Relaxed structures from a DFT study of an O vacancy near the interface of amorphous Al2O3 on amorphous InGaZn4O7

They can include metastable forms and reference structures, such as a clean host or a free molecule. Learned potentials proposed many of the starting structures, and made any amorphous part.

A periodic cell (Al52Ga11In11O154Zn44, charge +2), relaxed in r2SCAN:
272
Lattice="11 0 0 0 11 0 0 0 25.5228" pbc="T T T"
Al 3.779 1.369 0.095
Al 10.559 4.475 0.148
Zn 2.746 6.817 0.115
Zn 0.567 1.068 0.269
O 8.672 7.714 0.291
Zn 5.226 8.615 0.269
O 2.476 0.298 0.449
O 5.536 4.101 0.473
Ga 6.692 0.439 0.614
O 7.037 9.656 0.578
Zn 10.477 7.436 0.713
Zn 3.334 4.012 0.756
O 3.365 8.755 0.768
In 7.35 5.501 0.9
O 5.955 7.116 1.341
O 2.874 5.609 1.639
O 4.012 2.094 1.706
Zn 8.697 2.15 1.666
O 10.495 1.463 1.897
O 10.783 4.431 1.951
O 0.744 7.598 2.14
O 6.891 1.266 2.21
O 7.799 3.776 2.241
In 7.727 8.337 2.17
Zn 4.455 6.486 2.45
In 5.754 3.13 2.516
Zn 1.201 5.7 2.582
O 8.427 6.4 2.553
Zn 2.415 8.848 2.59
Zn 10.749 10.816 2.913
Ga 3.002 0.93 2.959
O 9.505 9.3 3.009
Zn 0.336 2.826 3.124
O 1.681 10.589 3.077
O 4.897 4.869 3.424
O 3.774 7.876 3.65
O 2.172 2.456 3.688
Zn 10.548 7.768 3.74
O 6.92 9.492 3.67
O 4.383 10.988 3.7
In 8.906 4.781 3.766
Zn 6.299 0.485 3.897
O 1.885 5.465 4.448
O 5.429 2.424 4.51
Zn 5.222 8.916 4.485
Ga 8.627 9.972 4.639
O 10.244 3.381 4.689
In 3.347 3.857 4.739
O 10.273 0.118 4.849
Zn 5.71 5.764 4.963
O 9.916 6.293 5.015
O 0.941 8.359 4.983
Zn 2.597 7.267 5.124
Zn 1.032 10.312 5.339
O 7.644 0.383 5.37
O 7.539 5.006 5.389
Zn 4.329 0.638 5.608
O 6.366 7.405 5.629
In 0.358 4.851 5.793
O 8.96 8.617 5.82
Zn 9.436 1.511 5.969
Ga 8.137 6.87 5.99
O 2.499 0.322 6.137
O 4.612 4.638 6.155
O 4.981 9.802 6.189
In 6.438 3.232 6.253
O 1.851 3.594 6.642
O 3.321 7.714 6.847
In 10.748 7.996 6.774
Zn 6.599 10.796 6.937
Zn 1.553 1.66 7.042
O 5.419 1.448 7.078
O 8.216 2.448 7.145
Zn 5.402 8.18 7.289
Zn 2.971 9.643 7.328
O 0.86 9.585 7.436
O 0.601 6.177 7.453
O 10.738 1.504 7.592
O 8.812 6.942 7.782
Zn 4.688 5.103 8.038
Zn 2.395 6.816 8.242
O 6.245 4.01 8.266
O 6.721 9.543 8.389
Zn 9.726 2.882 8.54
Ga 1.983 3.851 8.517
Zn 4.244 1.199 8.59
O 5.616 6.737 8.557
Zn 0.107 10.877 8.652
Zn 7.016 2.317 8.806
O 2.578 2.138 8.894
Zn 7.288 5.611 8.916
O 3.872 10.314 8.929
Zn 10.243 5.735 8.971
O 3.11 5.132 9.153
O 8.796 4.472 9.331
In 8.322 8.539 9.261
O 0.396 4.011 9.394
O 9.564 10.156 9.651
O 2.363 7.745 9.863
O 5.71 1.368 9.951
O 8.585 2.039 10.06
Zn 5.681 10.229 10.062
O 10.439 7.174 10.248
O 1.176 10.989 10.28
Zn 5.509 7.284 10.402
O 7.521 7.047 10.459
In 2.848 9.624 10.685
Ga 8.596 0.367 10.79
In 2.158 1.714 10.985
Ga 8.433 3.681 11.094
Ga 1.079 7.281 11.06
Zn 3.455 5.117 11.219
O 4.766 8.853 11.246
O 7.271 10.214 11.21
O 6.608 3.911 11.322
Ga 5.417 2.482 11.374
Zn 0.418 4.406 11.358
Zn 10.802 9.997 11.425
O 3.719 3.2 11.552
Zn 8.999 6.934 11.743
O 3.495 0.33 11.807
O 9.618 4.947 11.816
O 4.922 6.14 11.935
O 1.696 5.777 12.039
O 0.729 2.676 12.148
O 1.209 8.823 12.057
O 9.757 0.417 12.2
O 9.427 8.636 12.632
Zn 6.466 5.319 12.73
O 8.46 2.658 12.839
Zn 4.714 7.84 12.961
Zn 7.76 9.55 12.967
O 5.646 1.619 13.1
Ga 10.188 1.995 13.115
Al 4.125 0.538 13.409
O 7.993 6.211 13.591
Zn 0.024 8.581 13.694
Zn 9.657 5.268 13.769
O 3.004 7.517 13.868
Zn 4.286 3.291 13.98
Al 1.99 6.068 13.992
Ga 7.102 2.461 14.052
Zn 1.583 2.692 14.132
O 6.332 8.294 14.068
O 2.709 4.439 14.225
O 0.214 6.653 14.208
O 3.212 1.664 14.311
O 6.158 4.09 14.299
O 4.222 9.965 14.293
O 0.234 1.244 14.382
O 10.507 3.709 14.36
O 7.215 10.617 14.524
Al 7.551 7.287 14.94
Al 2.865 8.906 14.922
O 1.249 9.617 14.858
Al 5.797 9.739 15.174
Al 0.379 0.008 15.534
O 7.808 1.912 15.68
O 9.02 7.819 15.779
Al 8.154 0.208 15.852
O 9.719 10.413 15.876
Al 5.875 4.765 16.028
O 4.347 5.71 16.038
O 1.815 6.013 15.998
Al 0.163 6.677 16.024
O 4.548 3.274 16.111
Al 10.711 3.77 16.077
Al 2.953 4.45 16.139
O 6.846 6.353 16.25
O 1.458 3.289 16.25
O 5.318 0.155 16.45
O 10.052 5.41 16.552
O 3.176 8.389 16.577
O 6.354 8.893 16.647
Al 9.706 8.958 16.881
Al 4.777 1.765 16.975
O 7.351 4.13 16.972
O 0.283 8.156 17.035
O 0.816 0.563 17.072
O 9.827 2.851 17.218
Al 3.48 6.524 17.395
Al 1.544 2.028 17.501
Al 7.938 2.508 17.472
Al 8.468 5.401 17.495
O 7.758 0.075 17.61
Al 6.421 7.486 17.795
Al 1.869 8.598 17.757
O 3.23 1.546 17.856
Al 6.101 10.256 17.855
O 3.06 4.733 17.962
O 6.088 2.28 18.115
O 4.948 6.719 18.468
O 7.775 6.636 18.584
O 2.351 7.183 18.629
O 9.445 9.409 18.595
O 2.117 9.988 18.751
O 1.028 2.965 18.92
O 9.126 4.6 19.046
Al 8.991 0.172 19.078
Al 3.262 0.283 19.082
O 8.779 1.929 19.083
Al 10.145 3.136 19.091
O 6.091 8.895 19.055
O 5.013 0.086 19.167
Al 5.588 3.142 19.545
Al 2.368 4.184 19.462
O 6.277 4.712 19.844
Al 9.88 8.374 19.942
Al 5.113 5.987 20.064
O 10.696 0.278 20.175
O 3.806 3.151 20.18
O 1.123 5.328 20.195
Al 8.075 5.52 20.171
O 0.62 8.356 20.173
Al 1.158 10.099 20.338
Al 2.032 6.996 20.36
O 7.743 10.885 20.353
Al 5.074 8.698 20.5
Al 6.073 0.384 20.576
O 9.277 6.877 20.574
O 2.496 0.395 20.655
O 3.519 5.692 20.742
O 5.934 2.084 20.948
O 3.32 8.456 20.936
O 10.547 3.145 21.02
O 5.928 7.213 21.136
Al 10.864 1.493 21.525
O 9.386 9.139 21.547
Al 0.278 4.669 21.581
O 5.405 10.069 21.58
Al 4.465 2.633 21.799
O 7.996 4.947 21.848
Al 8.382 10.517 21.918
O 1.082 10.054 22.23
O 1.868 6.828 22.278
Al 9.469 7.374 22.252
Al 2.51 0.285 22.413
O 9.546 0.867 22.55
Al 3.247 5.473 22.593
O 4.086 1.172 22.708
O 1.264 1.589 22.736
O 1.727 4.288 22.656
O 10.409 5.77 22.704
Al 2.983 8.254 22.742
O 4.598 4.09 22.754
O 7.025 0.318 22.965
Al 6.042 7.219 22.966
O 4.275 7.071 23.08
O 7.987 7.327 23.234
Al 5.252 10.69 23.297
Al 10.737 9.769 23.413
Al 8.164 5.402 23.469
O 10.516 8.051 23.535
O 3.378 9.95 23.518
Al 0.688 6.771 23.657
Al 1.608 2.971 23.803
Al 8.441 0.789 23.924
O 6.091 8.816 23.941
O 8.918 10.023 23.957
O 6.435 5.718 24.066
O 1.933 8.05 24.342
Al 5.051 4.668 24.379
O 3.414 5.335 24.55
Al 7.856 8.721 24.608
O 3.025 2.716 24.815
O 0.527 10.305 24.898
O 5.195 0.469 25.046
O 0.28 2.992 24.981
O 8.868 4.796 25.029
Al 2.279 9.7 25.114
O 0.46 5.953 25.235
O 8.1 1.482 25.419

A periodic cell (Al52Ga11In11O154Zn44), relaxed in r2SCAN:
272
Lattice="11 0 0 0 11 0 0 0 25.5228" pbc="T T T"
Al 3.606 1.343 0.059
Zn 3.527 4.385 0.07
Zn 0.536 1.32 0.205
O 5.48 3.88 0.205
O 8.554 7.742 0.18
Al 10.678 4.566 0.356
Zn 2.233 6.984 0.405
Zn 10.51 7.899 0.439
Zn 5.082 8.658 0.381
Ga 6.655 0.522 0.465
O 7.012 9.748 0.576
In 7.561 5.808 0.655
O 3.199 8.85 0.794
Zn 8.603 2.322 1.394
O 6.005 7.2 1.42
O 2.975 5.602 1.455
O 3.934 1.866 1.715
O 10.401 1.556 1.828
O 6.873 1.365 2.096
O 7.747 3.999 2.06
O 10.839 4.468 2.146
O 0.865 7.602 2.086
In 7.738 8.454 2.119
In 5.689 3.187 2.289
Zn 4.462 6.515 2.385
Zn 1.337 5.698 2.596
O 8.703 6.608 2.576
Zn 2.355 8.9 2.64
Zn 10.714 10.9 2.807
O 9.531 9.368 2.955
O 1.662 10.679 3.04
Ga 3.038 0.948 3.066
Zn 0.32 2.77 3.169
O 4.858 4.875 3.336
Zn 10.467 7.68 3.525
In 8.937 4.818 3.643
O 3.789 7.903 3.624
O 6.941 9.576 3.656
Zn 6.314 0.608 3.825
O 2.149 2.432 3.814
O 4.401 10.977 3.82
O 5.491 2.499 4.386
Zn 5.253 8.954 4.449
O 1.938 5.461 4.456
Ga 8.643 10.014 4.604
O 10.193 3.362 4.71
In 3.412 3.845 4.68
O 10.281 0.164 4.798
Zn 5.729 5.751 4.844
O 0.917 8.368 4.84
O 9.95 6.297 5.052
Zn 2.6 7.298 5.08
Zn 1.011 10.315 5.245
O 7.664 0.438 5.349
O 7.556 5.013 5.276
O 6.349 7.383 5.576
Zn 4.317 0.543 5.691
In 0.37 4.817 5.762
O 8.92 8.638 5.799
Zn 9.438 1.576 5.912
Ga 8.126 6.86 5.918
O 4.646 4.652 6.105
O 2.46 0.252 6.169
In 6.459 3.236 6.178
O 5.057 9.762 6.213
In 10.753 7.941 6.601
O 1.844 3.583 6.658
O 3.27 7.724 6.832
Zn 6.652 10.797 6.908
O 5.414 1.462 7.043
Zn 1.542 1.652 7.02
O 8.213 2.47 7.139
Zn 5.37 8.156 7.254
O 0.587 6.164 7.436
O 0.786 9.518 7.419
Zn 2.859 9.608 7.387
O 10.726 1.491 7.587
O 8.748 6.889 7.737
Zn 4.693 5.115 7.987
O 6.263 4.038 8.21
Zn 2.363 6.794 8.226
O 6.77 9.608 8.424
Zn 9.721 2.872 8.538
Ga 1.993 3.837 8.521
O 5.604 6.757 8.542
Zn 4.253 1.185 8.575
Zn 0.069 10.843 8.623
Zn 7.007 2.345 8.781
O 2.581 2.119 8.885
Zn 7.312 5.625 8.851
Zn 10.256 5.725 8.946
O 3.868 10.299 8.92
O 3.128 5.127 9.133
In 8.364 8.505 9.163
O 8.806 4.472 9.338
O 0.411 4.008 9.412
O 9.537 10.144 9.681
O 2.361 7.736 9.848
O 5.705 1.392 9.932
O 8.574 2.044 10.064
Zn 5.71 10.226 10.069
O 10.431 7.156 10.245
O 1.181 10.971 10.243
O 7.536 7.073 10.427
Zn 5.531 7.277 10.401
In 2.858 9.61 10.684
Ga 8.575 0.374 10.812
In 2.155 1.7 10.974
Ga 1.077 7.269 11.047
Ga 8.433 3.681 11.099
Zn 3.472 5.112 11.223
O 4.776 8.842 11.249
O 6.612 3.909 11.34
O 7.198 10.347 11.335
Ga 5.42 2.478 11.381
Zn 0.418 4.401 11.371
Zn 10.801 9.994 11.399
O 3.716 3.189 11.509
Zn 8.984 6.95 11.741
O 3.49 0.315 11.815
O 9.614 4.941 11.833
O 4.944 6.14 11.947
O 1.705 5.777 12.037
O 1.198 8.816 12.037
O 9.789 0.428 12.179
O 0.735 2.666 12.157
O 9.403 8.652 12.646
Zn 6.478 5.305 12.767
O 8.459 2.643 12.873
Zn 4.744 7.845 12.983
Zn 7.744 9.582 13.02
O 5.643 1.626 13.119
Ga 10.19 1.988 13.127
Al 4.129 0.533 13.414
O 8.008 6.233 13.607
Zn 0.017 8.591 13.682
Zn 9.672 5.278 13.786
O 3.012 7.534 13.867
Zn 4.314 3.268 14.046
Al 2.001 6.076 14.01
Ga 7.118 2.423 14.105
Zn 1.579 2.686 14.139
O 6.347 8.321 14.109
O 2.728 4.434 14.212
O 0.214 6.674 14.209
O 3.202 1.665 14.29
O 6.189 4.074 14.327
O 4.235 9.984 14.334
O 0.208 1.242 14.412
O 10.53 3.724 14.383
O 7.214 10.638 14.603
O 1.242 9.62 14.832
Al 2.864 8.918 14.936
Al 7.583 7.312 14.97
Al 5.793 9.76 15.259
Al 0.369 10.993 15.553
O 7.801 1.89 15.757
O 9.062 7.817 15.844
Al 8.133 0.182 15.975
Al 5.896 4.777 16.049
O 4.35 5.704 15.998
O 1.811 6.012 15.967
Al 0.172 6.718 16.039
O 9.716 10.416 15.963
O 4.589 3.252 16.146
Al 10.758 3.769 16.104
Al 2.96 4.449 16.127
O 1.496 3.255 16.247
O 6.834 6.371 16.235
O 5.327 0.158 16.558
O 10.1 5.413 16.575
O 3.192 8.413 16.585
O 6.381 8.905 16.706
O 7.393 4.15 16.979
Al 9.732 8.962 16.984
O 0.913 0.528 17.058
Al 4.832 1.786 17.094
O 0.335 8.191 17.07
O 9.853 2.854 17.238
Al 3.519 6.502 17.403
Al 1.619 1.996 17.519
Al 7.958 2.526 17.523
Al 8.539 5.377 17.525
O 7.739 0.027 17.727
Al 6.429 7.463 17.801
Al 1.926 8.654 17.824
O 3.285 1.529 17.935
O 3.065 4.739 17.914
Al 6.083 10.254 17.989
O 6.16 2.33 18.197
O 5.031 6.556 18.434
O 7.79 6.605 18.573
O 2.427 7.203 18.63
O 9.467 9.421 18.686
O 2.21 10.031 18.846
O 1.096 2.944 18.912
O 8.78 1.911 19.102
Al 10.198 3.075 19.094
O 9.179 4.581 19.08
O 5.986 8.822 19.086
O 5.085 0.134 19.344
Al 8.934 0.145 19.251
Al 3.324 0.34 19.254
Al 2.51 4.186 19.461
Al 5.734 3.097 19.709
O 6.457 4.689 20.048
O 3.936 3.108 20.083
O 1.148 5.293 20.071
Al 5.198 5.933 20.08
Al 9.977 8.499 20.098
Al 8.184 5.601 20.15
O 0.71 8.402 20.166
O 10.663 0.256 20.269
Al 2.028 6.966 20.339
Al 1.167 10.141 20.425
O 9.309 6.982 20.506
O 3.579 5.581 20.64
Al 5.05 8.644 20.582
O 7.75 10.819 20.569
O 2.433 0.424 20.791
Al 6.102 0.358 20.89
O 10.54 3.035 20.935
O 3.316 8.336 20.987
O 5.898 2.09 21.15
O 5.865 7.152 21.2
Al 0.6 4.347 21.419
Al 10.728 1.438 21.675
O 9.498 9.199 21.674
O 5.306 9.981 21.677
Al 4.219 2.641 21.836
O 2.218 3.738 22.045
O 8.382 5.458 22.041
O 1.842 6.637 22.148
Al 9.022 7.241 22.231
Al 8.396 10.535 22.258
O 0.942 10.066 22.366
O 9.21 1.169 22.526
Al 3.292 5.337 22.513
Al 2.338 0.317 22.584
O 3.951 1.147 22.76
O 4.713 4.08 22.811
Al 2.978 8.069 22.761
O 1.055 1.618 22.939
O 6.821 0.38 22.986
O 10.838 4.791 22.97
Al 5.973 7.191 23.098
O 7.638 7.868 23.056
O 4.213 6.824 23.174
Al 9.028 4.486 23.326
O 10.443 7.476 23.282
Al 10.593 9.303 23.366
Al 5.063 10.581 23.39
Al 7.836 1.836 23.484
O 3.251 9.845 23.495
Al 0.836 6.35 23.674
Al 1.643 3.259 23.78
O 8.943 9.949 23.909
Al 5.996 4.165 24.038
O 2.284 5.082 24.093
O 5.762 8.866 24.096
O 6.523 5.82 24.216
O 1.944 7.854 24.244
Al 7.692 8.881 24.564
O 3.026 2.729 24.757
Al 2.109 9.567 25.016
O 5.029 0.401 25.093
O 0.408 3.155 25.125
O 9.063 4.678 25.113
O 0.284 9.528 25.082
O 7.964 1.575 25.224
O 0.33 6.134 25.434
O 2.159 0.318 25.509

A periodic cell (Al52Ga11In11O154Zn44, charge +1, net moment 1 μB), relaxed in r2SCAN:
272
Lattice="11 0 0 0 11 0 0 0 25.5228" pbc="T T T"
Zn 2.651 6.71 0.101
Al 10.582 4.552 0.23
Zn 0.525 1.235 0.316
O 8.59 7.728 0.262
Zn 5.098 8.691 0.325
Ga 6.632 0.541 0.456
O 5.306 4.066 0.49
Zn 10.584 7.832 0.5
O 7.053 9.777 0.565
O 3.204 8.732 0.726
Zn 3.217 3.929 0.753
In 7.51 5.793 0.876
Zn 8.589 2.295 1.448
O 5.915 7.205 1.369
O 3.795 1.952 1.607
O 2.825 5.563 1.632
O 10.352 1.525 1.876
O 6.828 1.362 2.083
O 7.739 3.95 2.132
O 10.693 4.5 2.062
O 0.68 7.662 2.169
In 7.703 8.495 2.15
In 5.704 3.208 2.409
Zn 4.395 6.515 2.42
Zn 2.285 8.871 2.544
Zn 1.14 5.793 2.566
O 8.43 6.586 2.685
O 1.645 10.697 2.818
Zn 10.717 10.886 2.901
Ga 2.963 0.985 3.011
O 9.457 9.402 3.02
Zn 0.262 2.842 3.131
O 4.818 4.905 3.412
O 3.708 7.937 3.606
O 2.11 2.5 3.744
In 8.889 4.823 3.713
Zn 10.429 7.779 3.684
O 6.859 9.597 3.672
O 4.341 0.045 3.762
Zn 6.285 0.602 3.827
O 5.517 2.478 4.406
Zn 5.158 8.983 4.443
O 1.825 5.52 4.454
Ga 8.585 10.036 4.645
O 10.176 3.389 4.718
In 3.29 3.937 4.716
O 10.257 0.179 4.849
Zn 5.685 5.776 4.919
O 0.858 8.414 4.949
O 9.886 6.321 5.061
Zn 2.53 7.342 5.081
O 7.512 5.025 5.346
O 7.624 0.457 5.366
Zn 0.9 10.319 5.465
Zn 4.28 0.616 5.637
O 6.322 7.42 5.598
In 0.315 4.856 5.792
O 8.898 8.659 5.816
Zn 9.415 1.595 5.938
Ga 8.092 6.889 5.945
O 4.599 4.634 6.135
O 2.438 0.294 6.155
In 6.429 3.246 6.208
O 4.965 9.8 6.201
O 1.821 3.617 6.647
In 10.691 7.962 6.728
O 3.266 7.73 6.821
Zn 6.582 10.82 6.909
O 5.372 1.479 7.03
Zn 1.54 1.685 7.038
O 8.198 2.484 7.155
Zn 5.371 8.183 7.258
Zn 2.932 9.638 7.35
O 0.57 6.174 7.466
O 0.788 9.552 7.455
O 10.723 1.509 7.593
O 8.765 6.945 7.756
Zn 4.678 5.123 8.01
O 6.241 4.041 8.237
Zn 2.365 6.817 8.222
O 6.716 9.594 8.392
Zn 9.723 2.888 8.545
Ga 1.979 3.863 8.52
O 5.602 6.764 8.541
Zn 4.246 1.213 8.58
Zn 0.075 10.884 8.657
Zn 7.017 2.362 8.802
O 2.572 2.145 8.879
Zn 7.293 5.629 8.88
O 3.858 10.329 8.929
Zn 10.242 5.731 8.982
O 3.11 5.145 9.144
In 8.309 8.544 9.207
O 8.79 4.481 9.336
O 0.397 4.009 9.41
O 9.538 10.155 9.669
O 2.365 7.749 9.845
O 5.715 1.39 9.929
O 8.586 2.049 10.068
Zn 5.683 10.24 10.064
O 10.441 7.166 10.259
O 1.174 10.987 10.27
O 7.527 7.068 10.439
Zn 5.514 7.282 10.397
In 2.851 9.619 10.685
Ga 8.581 0.378 10.805
In 2.17 1.708 10.972
Ga 1.09 7.271 11.047
Ga 8.441 3.682 11.105
Zn 3.482 5.11 11.222
O 4.771 8.849 11.245
O 6.618 3.91 11.331
O 7.228 10.285 11.271
Ga 5.431 2.478 11.377
Zn 0.431 4.399 11.371
Zn 10.796 9.988 11.413
O 3.728 3.188 11.508
Zn 8.993 6.945 11.738
O 3.506 0.321 11.806
O 9.628 4.939 11.822
O 4.952 6.137 11.941
O 1.718 5.774 12.029
O 1.208 8.818 12.038
O 9.77 0.418 12.192
O 0.743 2.663 12.15
O 9.419 8.646 12.642
Zn 6.487 5.307 12.756
O 8.468 2.642 12.863
Zn 4.76 7.843 12.972
Zn 7.765 9.583 12.994
O 5.662 1.615 13.108
Ga 10.199 1.984 13.123
Al 4.146 0.528 13.406
O 8.027 6.225 13.59
Zn 0.032 8.569 13.678
Zn 9.687 5.265 13.775
O 3.03 7.526 13.85
Zn 4.339 3.259 14.024
Al 2.02 6.069 13.984
Ga 7.134 2.414 14.098
Zn 1.601 2.673 14.113
O 6.37 8.31 14.092
O 2.753 4.427 14.186
O 0.232 6.652 14.193
O 3.226 1.658 14.292
O 6.212 4.066 14.311
O 4.256 9.976 14.318
O 0.233 1.225 14.39
O 10.532 3.7 14.363
O 7.24 10.636 14.574
O 1.262 9.595 14.824
Al 7.615 7.308 14.948
Al 2.887 8.907 14.918
Al 5.823 9.751 15.225
Al 0.389 10.972 15.524
O 7.819 1.881 15.749
O 9.098 7.8 15.823
O 1.844 6.008 15.945
O 9.738 10.4 15.949
Al 8.16 0.174 15.951
Al 5.925 4.758 16.032
O 4.394 5.704 15.959
Al 0.195 6.697 16.02
O 4.62 3.244 16.133
Al 10.769 3.744 16.08
Al 2.989 4.447 16.083
O 1.517 3.248 16.212
O 6.908 6.346 16.232
O 5.36 0.154 16.531
O 10.118 5.39 16.549
O 3.227 8.403 16.57
O 6.431 8.898 16.669
O 0.945 0.49 17.029
O 7.404 4.122 16.975
Al 9.763 8.945 16.964
Al 4.862 1.779 17.081
O 0.359 8.165 17.061
O 9.884 2.816 17.219
Al 3.557 6.505 17.359
Al 1.644 1.966 17.456
Al 7.987 2.507 17.526
Al 8.537 5.38 17.475
O 7.773 0.026 17.711
Al 6.479 7.463 17.772
Al 1.95 8.633 17.799
O 3.305 1.516 17.913
O 3.109 4.735 17.863
Al 6.112 10.249 17.945
O 6.179 2.307 18.214
O 5.075 6.559 18.391
O 7.823 6.595 18.573
O 2.456 7.179 18.6
O 9.49 9.382 18.676
O 2.203 10.008 18.833
O 1.133 2.915 18.858
O 9.209 4.554 19.029
O 6.024 8.826 19.04
O 8.834 1.892 19.112
Al 10.242 3.072 19.07
Al 8.961 0.118 19.226
Al 3.32 0.321 19.229
O 5.081 0.101 19.306
Al 2.527 4.112 19.352
Al 5.731 3.086 19.719
O 6.502 4.667 20.033
Al 5.292 5.955 20.033
O 3.932 3.114 20.069
O 1.272 5.228 20.094
Al 8.227 5.542 20.118
Al 10.005 8.429 20.068
O 0.74 8.346 20.191
O 10.68 0.216 20.268
Al 2.129 6.919 20.316
Al 1.191 10.095 20.421
O 9.386 6.886 20.498
Al 5.075 8.662 20.523
O 7.752 10.815 20.538
O 3.69 5.639 20.626
O 2.463 0.383 20.792
Al 6.096 0.357 20.819
O 10.645 3.059 20.919
O 3.339 8.347 20.928
O 5.994 7.203 21.127
O 5.871 2.064 21.155
Al 0.769 4.297 21.466
Al 10.721 1.444 21.615
O 9.461 9.13 21.632
O 5.328 9.985 21.649
Al 4.167 2.685 21.872
O 8.414 5.383 22.044
O 2.425 3.7 22.163
O 1.964 6.561 22.176
Al 9.064 7.165 22.2
Al 8.405 10.499 22.201
Al 3.436 5.367 22.447
O 0.965 10.014 22.367
O 9.213 1.151 22.48
Al 2.342 0.289 22.583
O 4.845 4.102 22.747
Al 3.019 8.103 22.702
O 3.929 1.163 22.824
O 1.032 1.589 22.871
O 6.838 0.353 22.993
O 4.34 6.955 23.037
Al 6.046 7.287 22.995
O 0.402 4.676 23.149
O 10.467 7.452 23.221
O 7.744 7.708 23.174
Al 10.604 9.276 23.353
Al 5.086 10.582 23.363
Al 7.878 1.725 23.471
O 3.294 9.814 23.467
Al 7.949 4.742 23.578
Al 0.815 6.408 23.621
Al 1.473 3.155 23.748
O 8.954 9.931 23.865
O 6.489 5.665 24.149
O 5.867 8.889 24.056
O 1.969 7.821 24.173
Al 4.986 4.683 24.41
O 3.283 5.261 24.408
Al 7.761 8.852 24.608
O 2.894 2.757 24.773
Al 2.1 9.485 24.988
O 5.013 0.373 25.092
O 8.903 4.75 25.083
O 0.282 9.448 25.06
O 7.884 1.689 25.207
O 0.326 3.056 25.181
O 2.128 0.264 25.385
O 0.449 6.053 25.374
Al 3.552 1.306 25.459
